Relaxed structures from a DFT study of these cases:
- Nb on Ni's site in NiSi (Pnma)
- Nb on Si's site in NiSi (Pnma)

They can include metastable forms and reference structures, such as a clean host or a free molecule. Learned potentials proposed many of the starting structures, and made any amorphous part.

A periodic cell (NbNi95Si96), relaxed in r2SCAN:
192
Lattice="-10.2237 10.0283 0 10.2237 10.0283 0 0 -10.0283 -11.1466" pbc="T T T"
Si 0.908 -5.834 -10.676
Si -4.203 -2.507 -10.68
Si 0.915 -2.507 -10.7
Si 6.034 -2.507 -10.652
Si -9.298 0.837 -10.678
Si -4.206 0.844 -10.683
Si 0.908 0.82 -10.676
Si 6.041 0.825 -10.667
Si -4.183 4.189 -10.667
Si 0.926 4.178 -10.678
Si 6.017 4.171 -10.683
Si 0.92 7.521 -10.676
Ni -2.604 -4.178 -10.089
Ni 2.496 -4.179 -10.061
Ni -7.699 -0.836 -10.092
Ni -2.604 -0.836 -10.089
Ni 2.496 -0.835 -10.061
Ni 7.638 -0.837 -10.076
Ni -7.705 2.521 -10.098
Ni -2.588 2.491 -10.09
Ni 2.519 2.493 -10.098
Ni 7.636 2.524 -10.09
Ni -2.586 5.852 -10.076
Ni 2.524 5.851 -10.092
Ni -0.037 -7.517 -9.413
Ni -0.043 -4.161 -9.408
Ni -0.043 -0.853 -9.408
Ni -5.152 -0.83 -9.415
Ni 5.072 -0.822 -9.356
Ni -5.15 2.516 -9.42
Ni -0.037 2.503 -9.413
Ni 5.074 2.498 -9.42
Ni -5.152 5.836 -9.356
Ni -0.034 5.846 -9.411
Ni 5.072 5.845 -9.415
Ni -0.034 9.197 -9.411
Si -1.635 -5.841 -8.827
Si -1.655 -2.507 -8.808
Si 3.473 -2.507 -8.808
Si -6.762 0.847 -8.838
Si -1.635 0.827 -8.827
Si 3.468 0.839 -8.807
Si 8.583 0.842 -8.826
Si -6.756 4.175 -8.807
Si -1.64 4.173 -8.826
Si 3.461 4.167 -8.838
Si -1.636 7.521 -8.823
Si 3.477 7.521 -8.818
Si 1.634 -4.174 -7.879
Si -3.478 -0.837 -7.887
Si 1.634 -0.84 -7.879
Si -8.581 2.517 -7.902
Si -3.465 2.512 -7.91
Si 1.643 2.498 -7.902
Si 6.759 2.502 -7.91
Si -3.46 5.845 -7.879
Si 1.645 5.851 -7.895
Si 6.746 5.851 -7.887
Si -3.46 9.197 -7.879
Si 1.645 9.191 -7.895
Ni 0.041 -5.85 -7.306
Ni 0.033 -2.507 -7.296
Ni 0.041 0.835 -7.306
Ni 5.152 0.839 -7.296
Ni -5.072 0.859 -7.349
Ni -5.072 4.175 -7.296
Ni 0.039 4.173 -7.317
Ni 5.152 4.155 -7.349
Ni -5.073 7.521 -7.289
Ni 0.039 7.521 -7.311
Ni 5.144 7.521 -7.282
Ni 0.039 10.869 -7.317
Ni -2.538 -2.507 -6.599
Ni 2.596 -2.507 -6.614
Ni -2.501 0.844 -6.641
Ni 2.593 0.833 -6.618
Ni -7.631 4.181 -6.618
Ni -2.517 4.167 -6.624
Ni 2.585 4.167 -6.644
Ni 7.723 4.171 -6.641
Ni -2.519 7.521 -6.624
Ni 2.599 7.521 -6.624
Ni -2.517 10.875 -6.624
Ni 2.585 10.875 -6.644
Si -0.926 5.845 -6.051
Si 4.198 5.813 -6.059
Si -0.926 9.198 -6.051
Si 4.198 9.229 -6.059
Si -0.906 -4.181 -6.039
Si -0.906 -0.833 -6.039
Si 4.2 -0.834 -6.031
Si -6.036 2.506 -6.047
Si -0.911 2.507 -6.041
Si 4.187 2.508 -6.047
Si -6.023 5.848 -6.031
Si -0.911 12.535 -6.041
Si -4.19 0.876 -5.173
Si 6.033 4.138 -5.173
Si 0.92 -2.507 -5.097
Si 0.915 0.838 -5.108
Si -4.203 4.166 -5.105
Si 0.894 4.164 -5.132
Si -4.2 7.521 -5.102
Si 0.9 7.521 -5.123
Si -4.203 10.876 -5.105
Si 0.894 10.879 -5.132
Si 0.915 14.205 -5.108
Si 6 7.521 -5.047
Ni 2.467 5.804 -4.58
Ni 2.467 9.238 -4.58
Ni -2.578 -0.815 -4.533
Ni 2.523 -0.831 -4.513
Ni -2.59 2.515 -4.52
Ni 2.515 2.508 -4.515
Ni -7.7 5.845 -4.513
Ni -2.603 5.845 -4.521
Ni 7.646 5.829 -4.533
Ni -2.603 9.197 -4.521
Ni -2.59 12.527 -4.52
Ni 2.515 12.534 -4.515
Ni 5.073 5.729 -3.925
Ni -0.065 5.846 -3.857
Ni -0.065 9.197 -3.857
Ni 5.073 9.313 -3.925
Ni -0.028 -0.829 -3.838
Ni -5.155 2.482 -3.841
Ni -0.033 2.517 -3.839
Ni 5.069 2.532 -3.841
Ni -5.15 5.846 -3.834
Ni -5.15 9.197 -3.834
Ni -0.033 12.526 -3.839
Ni -0.028 15.871 -3.838
Si 3.337 7.521 -3.411
Si 3.477 0.845 -3.25
Si -1.605 0.868 -3.254
Si -6.747 4.17 -3.25
Si -1.65 7.521 -3.253
Si 8.585 7.521 -3.27
Si -1.605 14.175 -3.254
Si -1.648 4.181 -3.247
Si 3.45 4.191 -3.239
Si -6.752 7.521 -3.247
Si -1.648 10.862 -3.247
Si 3.45 10.852 -3.239
Si 6.893 5.683 -2.356
Si 1.625 5.829 -2.354
Si 1.625 9.213 -2.354
Si 6.893 9.359 -2.356
Si -3.496 2.497 -2.319
Si 1.646 2.521 -2.317
Si -3.473 5.846 -2.318
Si -8.577 9.197 -2.313
Si -3.473 9.197 -2.318
Si -3.496 12.546 -2.319
Si 1.646 12.522 -2.317
Si 1.647 15.874 -2.313
Nb 5.266 7.521 -1.955
Ni 0.068 0.85 -1.727
Ni -5.075 4.17 -1.729
Ni 0.031 4.191 -1.735
Ni 5.146 4.282 -1.714
Ni -5.073 7.521 -1.73
Ni 0.041 7.521 -1.744
Ni 5.146 10.76 -1.714
Ni -5.075 10.872 -1.729
Ni 0.031 10.851 -1.735
Ni 0.068 14.193 -1.727
Ni 0.044 17.55 -1.732
Ni -2.525 4.168 -1.052
Ni -2.523 7.521 -1.054
Ni 2.553 7.521 -1.118
Ni 7.789 7.521 -1.079
Ni -7.615 10.881 -1.051
Ni -2.525 10.874 -1.052
Ni 2.608 14.19 -1.051
Ni 2.584 4.189 -1.042
Ni -7.628 7.521 -1.05
Ni 2.584 10.853 -1.042
Ni 7.751 10.942 -1.016
Ni -2.473 14.129 -1.016
Si -0.886 2.528 -0.45
Si -6.026 5.848 -0.466
Si -0.926 5.855 -0.461
Si -6.026 9.195 -0.466
Si -0.926 9.188 -0.461
Si 9.317 9.204 -0.46
Si -0.886 12.514 -0.45
Si 4.209 12.49 -0.477
Si -6.015 12.581 -0.477
Si -0.906 15.867 -0.46
Si 4.172 5.881 -0.381
Si 4.172 9.162 -0.381

A periodic cell (NbNi96Si95), relaxed in r2SCAN:
192
Lattice="-10.2237 10.0283 0 10.2237 10.0283 0 0 -10.0283 -11.1466" pbc="T T T"
Si 0.901 -5.858 -10.669
Si -4.196 -2.507 -10.672
Si 0.917 -2.507 -10.688
Si 6.026 -2.507 -10.739
Si -9.307 0.816 -10.674
Si -4.187 0.835 -10.665
Si 0.901 0.843 -10.669
Si 6.021 0.841 -10.691
Si -4.203 4.173 -10.691
Si 0.917 4.199 -10.674
Si 6.036 4.179 -10.665
Si 0.905 7.521 -10.713
Ni -2.594 -4.169 -10.072
Ni 2.523 -4.177 -10.11
Ni -7.699 -0.859 -10.087
Ni -2.594 -0.845 -10.072
Ni 2.523 -0.837 -10.11
Ni 7.622 -0.845 -10.105
Ni -7.719 2.497 -10.088
Ni -2.592 2.516 -10.097
Ni 2.505 2.517 -10.088
Ni 7.631 2.498 -10.097
Ni -2.602 5.86 -10.105
Ni 2.524 5.873 -10.087
Ni -0.04 -7.541 -9.414
Ni -0.036 -4.178 -9.414
Ni -5.139 -0.838 -9.39
Ni -0.036 -0.836 -9.414
Ni 5.075 -0.847 -9.441
Ni -5.153 2.512 -9.409
Ni -0.04 2.527 -9.414
Ni 5.071 2.503 -9.409
Ni -5.149 5.861 -9.441
Ni -0.038 5.869 -9.417
Ni 5.085 5.852 -9.39
Ni -0.038 9.174 -9.417
Si -1.636 -5.855 -8.835
Si -1.633 -2.507 -8.807
Si 3.476 -2.507 -8.839
Si -6.756 0.83 -8.827
Si -1.636 0.841 -8.835
Si 3.473 0.833 -8.838
Si 8.584 0.819 -8.829
Si -6.751 4.181 -8.838
Si -1.64 4.195 -8.829
Si 3.467 4.184 -8.827
Si -1.65 7.521 -8.823
Si 3.493 7.521 -8.788
Si 1.653 -4.18 -7.913
Si 1.653 -0.834 -7.913
Si -8.577 2.494 -7.9
Si -3.459 2.524 -7.911
Si 1.647 2.52 -7.9
Si 6.764 2.49 -7.911
Si -3.477 5.852 -7.908
Si 1.648 5.871 -7.893
Si -3.477 9.19 -7.908
Si 1.648 9.172 -7.893
Si -3.475 -0.846 -7.842
Si 6.749 5.86 -7.842
Ni 0.054 -5.873 -7.325
Ni 0.068 -2.507 -7.32
Ni 5.15 0.834 -7.313
Ni -5.069 0.884 -7.329
Ni 0.054 0.859 -7.325
Ni 5.154 4.131 -7.329
Ni -5.073 4.18 -7.313
Ni 0.043 4.2 -7.31
Ni -5.071 7.521 -7.312
Ni 0.029 7.521 -7.304
Ni 0.043 10.842 -7.31
Ni 5.169 7.521 -7.231
Ni -2.49 0.863 -6.651
Ni 7.733 4.151 -6.651
Ni -2.47 -2.507 -6.583
Ni 2.604 -2.507 -6.639
Ni 2.598 0.83 -6.64
Ni -7.626 4.184 -6.64
Ni -2.52 4.185 -6.63
Ni 2.595 4.185 -6.628
Ni -2.526 7.521 -6.629
Ni 2.617 7.521 -6.602
Ni -2.52 10.857 -6.63
Ni 2.595 10.857 -6.628
Si -0.857 -4.193 -6.073
Si -0.857 -0.821 -6.073
Si 4.202 -0.834 -6.04
Si -6.039 2.52 -6.04
Si -0.899 2.527 -6.04
Si 4.185 2.494 -6.04
Si -6.021 5.848 -6.04
Si 4.201 5.797 -6.032
Si -0.918 5.859 -6.03
Si -0.918 9.183 -6.03
Si 4.201 9.245 -6.032
Si -0.899 12.515 -6.04
Si -4.18 0.836 -5.158
Si 6.043 4.178 -5.158
Si 0.938 -2.507 -5.114
Si 0.916 0.842 -5.122
Si -4.199 4.165 -5.106
Si 0.909 4.177 -5.113
Si -4.201 7.521 -5.11
Si 0.921 7.521 -5.1
Si -4.199 10.878 -5.106
Si 0.909 10.865 -5.113
Si 0.916 14.201 -5.122
Nb 5.961 7.521 -4.761
Ni -2.493 -0.716 -4.571
Ni 7.731 5.73 -4.571
Ni 2.526 -0.829 -4.522
Ni -2.589 2.503 -4.524
Ni 2.503 2.469 -4.527
Ni -7.698 5.843 -4.522
Ni -2.601 5.845 -4.515
Ni 2.483 5.819 -4.51
Ni -2.601 9.198 -4.515
Ni 2.483 9.224 -4.51
Ni -2.589 12.54 -4.524
Ni 2.503 12.574 -4.527
Ni -0.004 -0.831 -3.86
Ni -0.004 15.874 -3.86
Ni -5.148 2.471 -3.846
Ni -0.037 2.513 -3.838
Ni 5.075 2.544 -3.846
Ni 4.935 5.587 -3.77
Ni -5.146 5.845 -3.839
Ni -0.056 5.847 -3.834
Ni -5.146 9.197 -3.839
Ni -0.056 9.196 -3.834
Ni 4.935 9.455 -3.77
Ni -0.037 12.529 -3.838
Si 8.544 7.521 -3.372
Si -6.738 7.521 -3.251
Si -1.649 7.521 -3.252
Si 3.435 7.521 -3.275
Si 3.485 0.835 -3.241
Si -1.606 0.862 -3.234
Si 3.366 4.089 -3.194
Si -6.739 4.179 -3.241
Si -1.643 4.174 -3.246
Si -1.643 10.869 -3.246
Si 3.366 10.953 -3.194
Si -1.606 14.18 -3.234
Si 6.732 5.827 -2.409
Si 6.732 9.215 -2.409
Si -3.461 2.503 -2.319
Si 1.624 2.481 -2.301
Si -3.472 5.845 -2.318
Si 1.63 5.851 -2.316
Si -8.577 9.177 -2.328
Si -3.472 9.198 -2.318
Si 1.63 9.192 -2.316
Si -3.461 12.539 -2.319
Si 1.624 12.562 -2.301
Si 1.646 15.894 -2.328
Ni 5.168 7.521 -1.828
Ni -0.001 17.55 -1.773
Ni 0.049 0.82 -1.723
Ni 5.13 4.117 -1.702
Ni -5.068 4.168 -1.722
Ni 0.031 4.175 -1.722
Ni -5.059 7.521 -1.727
Ni 0.026 7.521 -1.731
Ni -5.068 10.875 -1.722
Ni 0.031 10.867 -1.722
Ni 5.13 10.925 -1.702
Ni 0.049 14.222 -1.723
Ni -7.621 7.521 -1.056
Ni 2.602 7.521 -1.064
Ni 7.691 7.521 -1.12
Ni 7.706 10.837 -1.066
Ni -2.518 14.234 -1.066
Ni -2.518 4.182 -1.048
Ni 2.576 4.166 -1.03
Ni -2.52 7.521 -1.05
Ni -7.628 10.837 -1.044
Ni -2.518 10.861 -1.048
Ni 2.576 10.876 -1.03
Ni 2.596 14.234 -1.044
Si -0.92 2.493 -0.466
Si 4.202 5.847 -0.499
Si -6.012 5.854 -0.451
Si -0.919 5.852 -0.455
Si -6.012 9.189 -0.451
Si -0.919 9.191 -0.455
Si 4.202 9.196 -0.499
Si 9.301 9.173 -0.472
Si -0.92 12.549 -0.466
Si -0.923 15.898 -0.472
Si -6.038 12.513 -0.435
Si 4.186 12.558 -0.435
